Relaxed point defects in SbCd2BiO6 (P21)

Each is one defect in a periodic cell, named by the atoms that it adds and removes. Nearby atoms may have rearranged, and its site needn't be the most stable one. Unless it was free, the lattice is the bulk crystal's, which may come from another functional.

O in place of one Bi atom (Bi7Cd16O49Sb8, charge -5), loosely relaxed in r2SCAN:
80
Lattice="-11.115 0 0.0264 -5.5102 5.8528 -8.1793 -5.5102 -5.8528 -8.1793" pbc="T T T"
Cd -12.514 0.026 -14.259
Cd -17.862 -0.093 -14.166
O -10.607 -1.236 -13.555
O -16.157 -1.339 -13.456
O -14.55 2.519 -12.454
Cd -12.452 -2.66 -12.382
O -9.179 2.526 -12.357
Cd -17.993 -2.783 -12.281
Cd -15.192 0.166 -12.088
Cd -9.741 0.318 -12.116
O -18.76 -0.652 -12.042
O -13.041 -0.415 -12.043
O -16.968 1.255 -11.344
O -11.606 1.735 -10.636
O -10.753 -0.893 -10.425
Cd -15.441 2.992 -10.414
Cd -15.3 -3.044 -10.316
Cd -9.745 -2.971 -10.279
O -16.359 -1.125 -10.294
Sb -18.023 -0.02 -10.314
O -17.635 3.498 -10.294
Sb -12.512 0.038 -10.188
Cd -9.61 3.229 -10.147
O -14.237 1.049 -9.855
O -8.494 1.15 -9.927
O -13.973 -4.66 -9.658
O -8.152 -4.387 -9.731
O -13.522 -1.567 -9.597
O -13.507 4.277 -9.578
O -8.02 -1.468 -9.501
O -8.241 4.716 -9.088
O -6.232 0.531 -8.515
O -11.883 -5.529 -8.344
O -6.168 -5.431 -8.257
Bi -15.262 -0.37 -8.311
Bi -9.618 -0.255 -8.327
O -11.986 0.305 -8.256
Bi -7.099 2.889 -8.287
Bi -15.082 5.573 -8.28
Bi -7.116 -3.303 -8.089
Bi -12.567 -3.359 -7.958
O -15.728 -2.681 -7.957
O -10.382 -2.463 -7.968
Bi -12.53 2.591 -8
O -10.367 3.205 -7.937
O -16.019 3.362 -7.889
O -8.608 -4.325 -6.779
O -14.295 1.398 -6.758
O -8.814 1.285 -6.691
O -14.196 -4.5 -6.557
O -8.248 -1.637 -6.632
O -13.658 3.993 -6.515
O -13.575 -1.925 -6.336
O -7.99 3.908 -6.292
Sb -9.718 -2.848 -6.067
Sb -9.713 2.961 -6.079
Sb -4.198 2.971 -6.051
O -11.416 -3.888 -5.961
Sb -4.19 -2.894 -6.047
Cd -6.993 0.084 -6
Cd -12.594 0.016 -5.873
O -11.507 1.995 -5.893
O -5.922 -3.798 -5.722
O -5.021 -1.112 -5.722
O -5.779 1.884 -5.66
O -10.753 -1.308 -5.323
O -9.1 2.436 -4.259
O -3.519 2.468 -4.257
Cd -12.545 -2.785 -4.235
Cd -4.323 0.319 -4.093
Cd -6.883 -2.619 -3.978
Cd -9.833 0.29 -4.039
O -7.708 -0.372 -3.861
O -13.313 -0.455 -3.733
O -11.522 1.533 -2.875
O -5.46 -1.097 -2.724
O -6.021 1.668 -2.702
O -10.478 -0.587 -2.079
Sb -1.396 -0.099 -1.973
Sb -6.933 0.016 -2.048

O in place of one Bi atom (Bi7Cd16O49Sb8, charge -2, atomic moments summing to 0.9 μB), loosely relaxed in r2SCAN:
80
Lattice="-11.115 0 0.0264 -5.5102 5.8528 -8.1793 -5.5102 -5.8528 -8.1793" pbc="T T T"
Cd -17.784 -0.132 -14.275
Cd -12.483 0.015 -14.238
O -10.563 -1.288 -13.556
O -16.114 -1.331 -13.438
O -14.551 2.4 -12.47
Cd -12.484 -2.663 -12.418
O -9.135 2.487 -12.38
Cd -17.957 -2.733 -12.309
Cd -9.619 0.271 -12.19
O -18.606 -0.543 -12.056
Cd -15.24 0.219 -12.064
O -13.032 -0.442 -12.05
O -17.043 1.579 -10.971
O -11.62 1.747 -10.626
Cd -9.884 -2.827 -10.409
O -16.295 -1.016 -10.364
O -10.67 -0.804 -10.443
Cd -15.223 -2.975 -10.32
Sb -18.009 -0.012 -10.25
Cd -15.231 2.876 -10.328
Sb -12.472 0.019 -10.208
Cd -9.639 3.115 -10.132
O -14.177 0.991 -9.815
O -8.487 1.108 -9.842
O -8.225 -4.665 -9.593
O -13.422 -1.614 -9.586
O -8.004 -1.559 -9.576
O -7.647 4.116 -9.628
O -13.489 4.242 -9.542
O -11.912 -5.541 -8.409
O -6.261 0.318 -8.367
O -6.17 -5.49 -8.34
Bi -9.584 -0.286 -8.327
O -11.898 0.297 -8.273
Bi -15.039 5.522 -8.259
Bi -15.205 -0.376 -8.237
Bi -12.506 -3.355 -7.981
O -15.721 -2.67 -7.97
O -10.377 -2.507 -7.973
Bi -12.48 2.572 -8.013
Bi -6.983 2.612 -7.956
Bi -6.989 -3.201 -7.926
O -15.894 3.275 -7.923
O -10.35 3.265 -7.935
O -8.559 -4.363 -6.82
O -14.258 1.335 -6.715
O -8.701 1.34 -6.736
O -14.229 -4.572 -6.602
O -8.162 -1.725 -6.612
O -13.617 3.964 -6.481
O -13.515 -1.976 -6.368
O -7.983 3.914 -6.381
Sb -9.696 -2.919 -6.079
Sb -4.121 -2.923 -6.061
Sb -9.714 2.967 -6.084
Cd -12.489 -0.035 -5.961
Sb -4.141 2.921 -6.045
O -11.405 -3.93 -5.929
Cd -6.936 -0.001 -5.894
O -11.462 1.978 -5.867
O -5.871 1.961 -5.874
O -5.927 -3.756 -5.839
O -4.93 -1.126 -5.735
O -10.681 -1.35 -5.342
O -9.118 2.395 -4.274
Cd -12.501 -2.764 -4.19
O -3.516 2.375 -4.224
Cd -6.878 -2.699 -3.994
Cd -4.211 0.167 -4.049
Cd -9.801 0.256 -4.027
O -7.738 -0.51 -3.879
O -13.138 -0.501 -3.79
O -6.102 1.627 -2.848
O -5.47 -1.18 -2.743
O -11.572 1.575 -2.71
O -10.588 -0.955 -2.23
Sb -6.943 -0.029 -2.105
Sb -12.336 -0.134 -2.015
O -8.586 1.045 -1.609
O -4.017 0.839 -1.538

O in place of one Bi atom (Bi7Cd16O49Sb8, charge -4, atomic moments summing to 0.9 μB), loosely relaxed in r2SCAN:
80
Lattice="-11.115 0 0.0264 -5.5102 5.8528 -8.1793 -5.5102 -5.8528 -8.1793" pbc="T T T"
Cd -17.833 -0.099 -14.221
Cd -12.505 0.051 -14.24
O -10.586 -1.227 -13.603
O -16.157 -1.329 -13.421
Cd -12.454 -2.657 -12.397
O -14.57 2.505 -12.438
O -9.176 2.505 -12.377
Cd -18.01 -2.766 -12.293
O -18.7 -0.598 -12.053
Cd -15.206 0.206 -12.078
Cd -9.708 0.288 -12.142
O -13.041 -0.426 -12.033
O -16.953 1.37 -11.226
O -11.593 1.73 -10.634
O -10.737 -0.901 -10.43
Cd -15.455 2.97 -10.367
Cd -15.265 -2.987 -10.323
Cd -9.774 -2.978 -10.281
O -16.334 -1.058 -10.3
Sb -18.021 0.005 -10.296
Sb -12.496 0.031 -10.188
O -17.923 3.479 -10.198
Cd -9.613 3.136 -10.144
O -8.517 1.114 -9.903
O -14.206 1.052 -9.835
O -14.005 -4.695 -9.718
O -8.211 -4.416 -9.722
O -13.508 -1.567 -9.572
O -13.514 4.273 -9.571
O -7.998 -1.484 -9.524
O -8.215 4.683 -9.195
O -6.255 0.521 -8.466
O -11.887 -5.511 -8.363
O -6.179 -5.432 -8.288
Bi -15.239 -0.36 -8.291
Bi -9.605 -0.275 -8.328
O -11.95 0.306 -8.261
Bi -15.091 5.576 -8.303
Bi -7.13 -3.284 -8.079
Bi -7.037 2.737 -8.058
O -15.759 -2.65 -7.959
O -10.388 -2.482 -7.962
Bi -12.523 2.602 -8.024
Bi -12.57 -3.347 -7.947
O -15.951 3.331 -7.945
O -10.38 3.259 -7.923
O -8.617 -4.334 -6.77
O -14.286 1.387 -6.754
O -8.746 1.346 -6.739
O -14.222 -4.503 -6.596
O -8.242 -1.652 -6.632
O -13.634 3.99 -6.514
O -13.579 -1.922 -6.348
O -8.015 3.951 -6.291
Sb -9.723 -2.858 -6.056
Sb -4.196 -2.892 -6.055
Sb -9.727 2.98 -6.072
Sb -4.176 2.97 -6.077
O -11.434 -3.882 -5.936
Cd -12.558 0.011 -5.921
Cd -6.975 0.041 -5.938
O -11.488 1.993 -5.875
O -5.876 1.985 -5.859
O -5.943 -3.771 -5.746
O -4.996 -1.094 -5.695
O -10.739 -1.304 -5.321
O -9.094 2.417 -4.269
O -3.562 2.45 -4.272
Cd -12.557 -2.747 -4.227
Cd -6.893 -2.646 -3.963
Cd -9.829 0.29 -4.014
Cd -4.264 0.265 -4.028
O -7.714 -0.42 -3.859
O -13.241 -0.415 -3.763
O -11.512 1.592 -2.812
O -6.014 1.631 -2.78
O -5.449 -1.129 -2.693
O -10.558 -0.693 -2.127
Sb -6.927 0 -2.06
Sb -1.387 -0.013 -1.996

O in place of one Sb atom (Bi8Cd16O49Sb7, charge +1), loosely relaxed in r2SCAN:
80
Lattice="-11.115 0 0.0264 -5.5102 5.8528 -8.1793 -5.5102 -5.8528 -8.1793" pbc="T T T"
Cd -12.45 -0.154 -14.176
Cd -17.956 -0.105 -14.223
O -10.534 -1.256 -13.672
O -16.261 -1.391 -13.486
O -14.516 2.267 -12.495
Cd -12.521 -2.771 -12.37
O -8.998 2.325 -12.427
Cd -15.293 0.17 -12.164
Cd -9.771 0.261 -12.201
O -13.092 -0.633 -11.98
O -18.896 -0.835 -11.802
O -11.585 1.634 -11.062
O -11.691 -4.003 -10.676
O -17.068 2.146 -10.628
Cd -9.739 -2.971 -10.466
O -7.284 -0.667 -10.517
Cd -15.089 3.071 -10.482
Cd -15.18 -2.965 -10.394
O -15.893 -0.941 -10.395
O -10.66 -0.906 -10.434
Cd -9.861 3.023 -10.441
Sb -12.41 0.036 -10.262
O -8.511 -4.698 -9.783
O -14.079 -4.722 -9.671
O -14.011 1.152 -9.739
O -8.743 1.335 -9.654
O -8.002 -1.462 -9.627
O -7.922 4.37 -9.639
O -13.447 4.338 -9.5
O -13.408 -1.367 -9.227
Bi -6.873 2.365 -8.759
Bi -15.238 -0.246 -8.546
Bi -9.569 -0.171 -8.462
O -11.603 0.478 -8.398
O -11.819 -5.502 -8.285
O -6.305 -5.455 -8.329
Bi -15.214 5.517 -8.284
Bi -9.514 5.514 -8.343
O -6.017 0.365 -8.093
Bi -12.611 2.635 -7.999
O -15.859 3.223 -7.992
O -10.479 3.345 -7.996
Bi -12.507 -3.292 -7.929
Bi -6.904 -3.283 -7.923
O -15.687 -2.292 -7.856
O -10.231 -2.314 -7.92
O -8.563 -4.423 -6.86
O -14.39 1.073 -6.906
O -14.163 -4.474 -6.763
O -8.976 1.05 -6.757
O -8.211 3.945 -6.591
O -7.966 -1.879 -6.393
O -13.646 3.857 -6.43
O -13.449 -1.967 -6.272
Sb -9.774 2.886 -6.155
Sb -9.647 -2.908 -6.062
Cd -12.395 -0.072 -6.056
Sb -4.269 2.859 -6.121
O -5.798 -3.923 -6.047
Sb -4.059 -2.896 -6.022
Cd -6.868 0.034 -6.011
O -11.534 1.945 -5.982
O -11.334 -3.965 -5.95
O -5.89 1.929 -5.641
O -10.617 -1.397 -5.256
O -5.075 -1.404 -5.235
O -9.138 2.299 -4.374
O -3.501 2.298 -4.378
Cd -6.878 -2.663 -4.306
Cd -12.421 -2.675 -4.167
Cd -12.457 3.006 -4.24
Cd -4.098 0.174 -4.053
Cd -9.671 0.169 -4.046
O -13.021 -0.391 -3.879
O -7.514 -0.459 -3.812
O -11.636 1.832 -2.569
O -5.138 -0.773 -2.23
O -10.67 -0.743 -2.177
Sb -12.47 0.119 -2.077
Sb -6.929 0.087 -2.014

O in place of one Sb atom (Bi8Cd16O49Sb7, charge +3), loosely relaxed in r2SCAN:
80
Lattice="-11.115 0 0.0264 -5.5102 5.8528 -8.1793 -5.5102 -5.8528 -8.1793" pbc="T T T"
Cd -12.488 -0.26 -14.288
Cd -17.919 -0.151 -14.195
O -15.883 -1.228 -13.872
O -10.652 -1.349 -13.599
O -14.522 2.264 -12.49
O -8.993 2.285 -12.435
Cd -12.487 -2.811 -12.327
Cd -9.837 0.237 -12.292
Cd -15.191 0.133 -12.228
O -13.038 -0.647 -12.001
O -18.863 -0.823 -11.909
O -11.561 1.618 -11.045
O -17.158 -3.961 -10.617
O -11.683 -4.004 -10.608
O -7.307 -0.546 -10.616
O -17.086 2.238 -10.538
Cd -9.836 2.987 -10.451
Cd -15.083 3.133 -10.531
Cd -9.725 -2.982 -10.429
Cd -15.163 -2.922 -10.383
O -15.939 -0.887 -10.444
O -10.611 -0.878 -10.418
Sb -12.402 0.025 -10.251
O -7.921 -1.38 -9.713
O -13.996 1.202 -9.742
O -14.06 -4.696 -9.638
O -7.812 4.279 -9.601
O -13.452 4.337 -9.476
O -8.623 1.487 -9.369
O -13.457 -1.346 -9.239
Bi -6.879 2.509 -8.713
Bi -15.301 -0.158 -8.602
Bi -9.558 -0.229 -8.427
O -11.599 0.47 -8.373
O -11.81 -5.516 -8.266
O -6.297 -5.475 -8.304
Bi -9.626 5.523 -8.324
Bi -15.172 5.585 -8.279
O -6.136 0.552 -8.104
O -10.453 3.27 -8.066
Bi -12.618 2.635 -8.012
Bi -12.531 -3.271 -7.923
Bi -6.92 -3.305 -7.921
O -10.222 -2.361 -7.931
O -16.114 3.266 -7.918
O -15.786 -2.14 -7.822
O -14.435 1.131 -6.959
O -7.919 3.47 -6.881
O -8.582 -4.473 -6.848
O -14.216 -4.438 -6.806
O -9.105 0.873 -6.604
O -13.764 3.903 -6.52
O -7.997 -1.9 -6.42
O -13.473 -1.939 -6.266
Sb -9.718 2.802 -6.248
O -5.798 -3.921 -6.067
Sb -9.671 -2.943 -6.055
Sb -4.306 2.832 -6.073
Sb -4.084 -2.861 -6.015
Cd -12.382 -0.047 -6.047
Cd -6.865 -0.027 -6.009
O -11.564 2.05 -5.953
O -11.372 -3.986 -5.932
O -5.793 1.761 -5.469
O -10.656 -1.438 -5.249
O -5.096 -1.42 -5.158
O -3.473 2.32 -4.353
O -9.144 2.37 -4.402
Cd -6.883 -2.704 -4.301
Cd -12.436 -2.665 -4.17
Cd -12.486 2.917 -4.156
Cd -9.651 0.175 -4.121
Cd -4.123 0.196 -4.019
O -13.018 -0.361 -3.851
O -7.53 -0.475 -3.796
O -5.146 -0.796 -2.199
O -10.624 -0.679 -2.192
Sb -12.44 0.119 -2.053
Sb -6.931 0.08 -2.016
O -3.016 1.081 -1.6

O in place of one Sb atom (Bi8Cd16O49Sb7, charge -1), loosely relaxed in r2SCAN:
80
Lattice="-11.115 0 0.0264 -5.5102 5.8528 -8.1793 -5.5102 -5.8528 -8.1793" pbc="T T T"
Cd -12.494 -0.235 -14.271
Cd -17.897 -0.108 -14.173
O -15.764 -1.097 -13.939
O -10.674 -1.376 -13.567
O -14.545 2.295 -12.479
O -9.04 2.347 -12.452
Cd -12.389 -2.733 -12.314
Cd -9.795 0.244 -12.283
Cd -15.195 0.154 -12.153
Cd -17.962 -2.782 -12.147
O -18.816 -0.703 -12.115
O -13.015 -0.566 -12.034
O -11.559 1.667 -11.032
O -7.597 -0.47 -10.689
O -11.704 -3.976 -10.554
O -15.998 -0.958 -10.501
O -10.61 -0.852 -10.468
O -17.102 2.215 -10.52
Cd -15.06 3.036 -10.457
Cd -9.884 3.054 -10.46
Cd -15.116 -2.926 -10.354
Cd -9.713 -2.959 -10.344
Sb -12.377 0.041 -10.239
O -7.734 -1.761 -10.061
O -13.975 1.139 -9.762
O -14.088 -4.765 -9.66
O -7.814 4.286 -9.565
O -13.429 4.329 -9.503
O -13.342 -1.488 -9.411
O -8.673 1.621 -9.396
Bi -6.898 2.5 -8.704
Bi -15.414 -0.269 -8.575
Bi -9.436 -0.179 -8.423
O -11.599 0.442 -8.353
O -11.794 -5.541 -8.272
O -6.253 -5.446 -8.336
Bi -9.623 5.534 -8.269
Bi -15.152 5.525 -8.25
O -6.422 0.564 -8.075
Bi -12.523 -3.212 -8.005
O -10.407 3.33 -8.019
Bi -6.947 -3.312 -7.934
O -10.339 -2.575 -7.919
O -15.821 -2.538 -7.946
Bi -12.627 2.6 -7.934
O -16.093 3.183 -7.876
O -7.871 3.517 -6.851
O -8.618 -4.51 -6.801
O -14.251 -4.564 -6.72
O -14.221 1.356 -6.733
O -13.783 4.048 -6.558
O -9.137 0.996 -6.524
O -13.548 -1.93 -6.357
O -8.039 -1.921 -6.389
Sb -9.684 2.877 -6.189
Sb -4.121 -2.945 -6.086
O -5.878 -3.974 -6.006
Sb -9.721 -2.948 -6.049
Cd -12.403 -0.005 -6.016
Cd -7 0.072 -5.98
Sb -4.211 2.852 -6.012
O -11.553 2.184 -5.856
O -11.405 -3.975 -5.813
O -5.672 1.707 -5.381
O -10.671 -1.389 -5.271
O -5.131 -1.421 -5.331
Cd -6.903 -2.685 -4.323
O -9.051 2.513 -4.35
Cd -12.468 -2.701 -4.171
Cd -4.149 0.232 -4.151
O -3.431 2.417 -4.244
Cd -9.74 0.28 -4.05
O -13.093 -0.467 -3.848
O -7.57 -0.432 -3.806
O -11.409 1.599 -2.755
O -5.131 -0.731 -2.277
O -10.651 -0.849 -2.167
Sb -12.416 0.047 -2.071
Sb -6.934 0.076 -2.018
O -2.896 1.115 -1.597

O in place of one Sb atom (Bi8Cd16O49Sb7, charge -3), loosely relaxed in r2SCAN:
80
Lattice="-11.115 0 0.0264 -5.5102 5.8528 -8.1793 -5.5102 -5.8528 -8.1793" pbc="T T T"
Cd -17.955 -0.049 -14.181
Cd -12.419 -0.074 -14.106
O -16.208 -1.344 -13.479
O -10.607 -1.334 -13.521
O -14.518 2.32 -12.473
Cd -17.881 -2.766 -12.355
O -9.052 2.425 -12.438
Cd -12.392 -2.688 -12.33
Cd -15.335 0.224 -12.078
Cd -9.712 0.309 -12.096
O -18.855 -0.755 -12.008
O -13.107 -0.563 -11.987
O -11.588 1.651 -11.059
O -7.281 -0.622 -10.656
O -17.076 2.068 -10.669
O -11.75 -3.963 -10.55
Cd -9.743 -2.961 -10.418
Cd -15.083 -2.935 -10.387
O -15.879 -0.974 -10.384
O -10.673 -0.891 -10.442
Cd -15.1 2.98 -10.409
Cd -9.929 3.073 -10.402
Sb -12.423 0.035 -10.226
O -8.4 -4.636 -9.752
O -7.968 -1.625 -9.848
O -8.792 1.36 -9.761
O -13.982 1.138 -9.71
O -7.982 4.414 -9.653
O -13.446 4.294 -9.558
O -13.273 -1.561 -9.414
Bi -6.951 2.258 -8.798
Bi -9.455 -0.181 -8.453
O -6.253 -5.424 -8.367
Bi -15.388 -0.338 -8.435
O -11.662 0.458 -8.372
O -11.85 -5.558 -8.298
Bi -15.196 5.463 -8.264
Bi -9.482 5.532 -8.298
O -6.372 0.232 -8.161
Bi -12.492 -3.251 -8.071
Bi -6.94 -3.264 -7.973
O -15.77 -2.605 -7.958
O -10.44 3.416 -7.978
O -10.348 -2.626 -7.932
Bi -12.628 2.579 -7.927
O -15.865 3.168 -7.882
O -8.583 -4.469 -6.801
O -8.804 1.337 -6.812
O -14.28 -4.614 -6.672
O -14.158 1.345 -6.651
O -8.219 4.149 -6.636
O -13.67 4.018 -6.463
O -13.506 -1.984 -6.36
O -8.033 -1.901 -6.399
Sb -15.213 -2.965 -6.062
Sb -9.696 -2.946 -6.055
Cd -12.386 -0.073 -6.08
Sb -9.696 2.964 -6.141
O -5.882 -3.916 -5.992
Cd -6.993 0.11 -6.023
Sb -4.162 2.89 -6.021
O -11.437 1.975 -5.933
O -11.352 -3.987 -5.762
O -5.096 -1.386 -5.417
O -5.676 1.774 -5.427
O -10.606 -1.341 -5.318
O -9.01 2.391 -4.358
Cd -6.893 -2.633 -4.318
Cd -12.468 -2.685 -4.165
Cd -4.123 0.227 -4.218
O -3.401 2.407 -4.241
Cd -9.747 0.252 -3.966
O -13.066 -0.43 -3.901
O -7.552 -0.422 -3.84
O -11.459 1.648 -2.762
O -5.145 -0.712 -2.35
O -10.726 -0.882 -2.177
Sb -12.467 0.082 -2.095
Sb -6.942 0.057 -2.02
O -8.634 1.03 -1.56

O in place of one Sb atom (Bi8Cd16O49Sb7, charge -5), loosely relaxed in r2SCAN:
80
Lattice="-11.115 0 0.0264 -5.5102 5.8528 -8.1793 -5.5102 -5.8528 -8.1793" pbc="T T T"
Cd -17.998 -0.062 -14.433
Cd -12.451 -0.031 -14.067
O -15.912 -1.037 -13.992
O -10.577 -1.333 -13.523
O -14.528 2.387 -12.463
O -9.047 2.355 -12.46
Cd -12.393 -2.606 -12.397
O -18.296 -0.455 -12.345
Cd -17.923 -2.605 -12.174
Cd -16.179 0.387 -12.053
O -13.028 -0.498 -11.978
Cd -9.178 0.102 -11.878
O -11.702 1.856 -10.822
O -17.083 2.086 -10.668
O -11.815 -3.938 -10.621
Cd -9.848 -3.061 -10.407
Cd -15.159 -2.938 -10.368
O -15.722 -0.895 -10.419
O -10.65 -0.81 -10.424
Cd -15.062 2.955 -10.412
Cd -9.848 3.055 -10.433
Sb -12.421 0.1 -10.239
O -6.876 -1.97 -9.976
O -8.38 -4.674 -9.777
O -8.718 1.253 -9.805
O -7.943 4.34 -9.724
O -8.29 -1.796 -9.579
O -13.971 1.178 -9.58
O -13.431 4.323 -9.554
O -13.256 -1.524 -9.412
Bi -6.952 2.29 -8.768
O -11.746 -5.524 -8.364
O -6.263 -5.44 -8.407
Bi -15.386 -0.332 -8.417
Bi -9.483 -0.189 -8.392
O -11.695 0.442 -8.309
Bi -15.24 5.444 -8.292
Bi -9.488 5.498 -8.175
Bi -12.582 -3.161 -8.077
Bi -7 -3.242 -8.057
O -6.363 0.257 -8.143
O -10.302 3.301 -8.081
O -15.8 -2.598 -7.967
Bi -12.582 2.584 -7.983
O -10.468 -2.553 -7.87
O -15.954 3.109 -7.9
O -14.324 -4.586 -6.789
O -8.702 -4.471 -6.804
O -8.858 1.281 -6.685
O -7.998 3.996 -6.673
O -14.152 1.357 -6.644
O -13.771 4.024 -6.649
O -13.555 -1.964 -6.372
O -8.095 -1.864 -6.414
Sb -9.648 3.015 -6.162
Sb -4.148 -3.006 -6.09
Sb -9.736 -2.919 -6.026
Cd -12.384 0.02 -6.043
Cd -6.976 0.089 -6.022
Sb -4.169 2.899 -6.039
O -5.903 -3.925 -5.934
O -11.458 2.181 -5.866
O -11.377 -3.956 -5.676
O -5.103 -1.403 -5.408
O -5.647 1.746 -5.4
O -10.66 -1.294 -5.309
Cd -6.907 -2.638 -4.307
O -9.037 2.536 -4.334
Cd -12.517 -2.64 -4.171
Cd -4.144 0.252 -4.225
O -3.39 2.491 -4.242
Cd -9.75 0.304 -4.023
O -13.121 -0.431 -3.93
O -7.596 -0.389 -3.862
O -11.396 1.514 -2.901
O -5.181 -0.722 -2.432
O -10.729 -0.948 -2.191
Sb -12.465 0.039 -2.118
Sb -6.944 0.071 -2.055
O -8.639 1.032 -1.559

O in place of one Sb atom (Bi8Cd16O49Sb7, charge -7), loosely relaxed in r2SCAN:
80
Lattice="-11.115 0 0.0264 -5.5102 5.8528 -8.1793 -5.5102 -5.8528 -8.1793" pbc="T T T"
Cd -17.921 -0.16 -14.402
Cd -12.466 -0.132 -14.138
O -15.92 -1.176 -13.842
O -10.48 -1.254 -13.636
O -9.081 2.386 -12.498
Cd -12.48 -2.705 -12.448
O -14.619 2.335 -12.445
O -18.298 -0.295 -12.286
Cd -9.291 0.131 -12.098
Cd -15.934 0.284 -12.091
O -13.014 -0.564 -12.005
Cd -18.016 -2.365 -11.738
O -11.686 1.764 -10.825
O -17.356 3.616 -10.598
O -16.108 -1.292 -10.546
O -10.578 -0.855 -10.519
O -17.368 -4.049 -10.427
Cd -9.868 2.938 -10.423
Cd -15.145 3.037 -10.41
Cd -15.223 -3.201 -10.289
Cd -9.844 -3.037 -10.324
Sb -12.371 -0.027 -10.226
O -16.536 1.299 -10.06
O -8.561 1.237 -9.936
O -8.049 -1.935 -9.688
O -13.958 1.019 -9.716
O -13.232 -1.709 -9.562
O -8.246 4.331 -9.571
O -13.873 -4.693 -9.548
O -13.479 4.306 -9.544
Bi -6.908 2.359 -8.867
Bi -15.707 -0.221 -8.752
Bi -9.078 -0.333 -8.52
O -11.737 -5.546 -8.377
Bi -7.072 -3.409 -8.328
O -11.71 0.319 -8.324
Bi -15.187 5.464 -8.242
Bi -9.544 5.462 -8.189
O -6.769 0.066 -8.122
Bi -12.611 -3.203 -8.048
O -15.906 -2.669 -7.983
Bi -12.561 2.437 -8.016
O -10.316 3.161 -7.999
O -10.38 -2.68 -7.944
O -15.905 3.213 -7.923
O -8.66 -4.561 -6.761
O -14.278 -4.546 -6.754
O -14.194 1.341 -6.723
O -13.7 4.005 -6.7
O -8.973 1.07 -6.487
O -7.961 3.73 -6.451
O -13.628 -1.944 -6.408
O -8.108 -1.936 -6.417
Sb -9.719 -3 -6.086
Sb -4.234 -2.985 -6.127
Cd -12.445 -0.007 -6.082
Sb -9.707 2.876 -6.091
Sb -4.11 2.915 -6.062
Cd -6.896 0.013 -5.971
O -5.876 -4.02 -5.854
O -11.534 2.089 -5.814
O -11.356 -4.052 -5.725
O -5.619 1.778 -5.51
O -10.752 -1.426 -5.402
O -5.119 -1.385 -5.361
Cd -12.58 -2.708 -4.386
Cd -9.662 0.171 -4.354
Cd -6.945 -2.773 -4.315
O -9.139 2.388 -4.233
O -3.381 2.55 -4.246
Cd -4.201 0.322 -4.089
O -7.577 -0.52 -3.853
O -13.147 -0.314 -3.909
O -6.112 1.688 -2.717
O -5.209 -0.875 -2.37
O -10.4 -0.281 -2.289
Sb -12.44 -0.211 -2.084
Sb -6.921 0 -2.065
O -3.021 1.008 -1.501
O -0.855 0.045 -0.15

O in place of one Sb atom (Bi8Cd16O49Sb7, charge +2, atomic moments summing to 0.9 μB), loosely relaxed in r2SCAN:
80
Lattice="-11.115 0 0.0264 -5.5102 5.8528 -8.1793 -5.5102 -5.8528 -8.1793" pbc="T T T"
Cd -12.491 -0.261 -14.28
Cd -17.921 -0.155 -14.232
O -15.888 -1.199 -13.865
O -10.674 -1.368 -13.585
O -14.54 2.261 -12.488
O -9.006 2.267 -12.431
Cd -12.472 -2.779 -12.319
Cd -9.862 0.226 -12.289
Cd -15.199 0.131 -12.204
O -18.793 -0.778 -12.093
O -13.043 -0.613 -11.985
O -11.585 1.65 -10.998
O -7.337 -0.491 -10.776
O -17.121 -3.984 -10.654
O -11.692 -4.011 -10.613
O -10.634 -0.897 -10.455
O -17.08 2.25 -10.534
Cd -15.074 3.128 -10.522
Cd -9.746 -2.978 -10.386
O -15.974 -0.869 -10.419
Cd -9.829 2.98 -10.444
Cd -15.159 -2.9 -10.341
Sb -12.389 0.021 -10.224
O -7.816 -1.447 -9.969
O -14.003 1.193 -9.722
O -14.069 -4.715 -9.65
O -7.807 4.311 -9.602
O -13.437 4.332 -9.488
O -8.604 1.517 -9.357
O -13.476 -1.359 -9.245
Bi -6.889 2.524 -8.719
Bi -15.313 -0.15 -8.583
O -11.621 0.436 -8.353
O -11.812 -5.515 -8.272
O -6.27 -5.459 -8.315
Bi -9.505 -0.216 -8.334
Bi -9.617 5.532 -8.33
Bi -15.159 5.586 -8.286
O -6.157 0.55 -8.098
Bi -12.583 2.622 -8.02
O -10.431 3.292 -8.034
Bi -12.501 -3.27 -7.927
Bi -6.941 -3.317 -7.909
O -10.248 -2.582 -7.946
O -16.125 3.25 -7.907
O -15.799 -2.144 -7.814
O -14.452 1.105 -6.927
O -7.913 3.53 -6.86
O -14.253 -4.466 -6.798
O -8.549 -4.517 -6.812
O -9.071 0.966 -6.5
O -13.787 3.898 -6.541
O -8.015 -1.922 -6.408
O -13.48 -1.954 -6.25
Sb -9.7 2.838 -6.196
O -5.818 -3.922 -6.065
Sb -9.688 -2.983 -6.066
Cd -12.392 -0.045 -6.061
Sb -4.302 2.828 -6.065
Sb -4.09 -2.877 -6.013
Cd -6.885 -0.023 -6.004
O -11.398 -4.003 -5.875
O -11.553 2.058 -5.942
O -5.777 1.745 -5.442
O -10.65 -1.429 -5.308
O -5.103 -1.433 -5.152
Cd -6.899 -2.709 -4.297
O -3.472 2.335 -4.339
O -9.141 2.459 -4.331
Cd -12.436 -2.666 -4.165
Cd -12.484 2.91 -4.152
Cd -9.657 0.217 -4.148
Cd -4.134 0.206 -4.034
O -13.023 -0.364 -3.857
O -7.541 -0.475 -3.804
O -5.142 -0.794 -2.206
O -10.618 -0.687 -2.22
Sb -12.425 0.123 -2.061
Sb -6.936 0.074 -2.024
O -2.993 1.096 -1.6
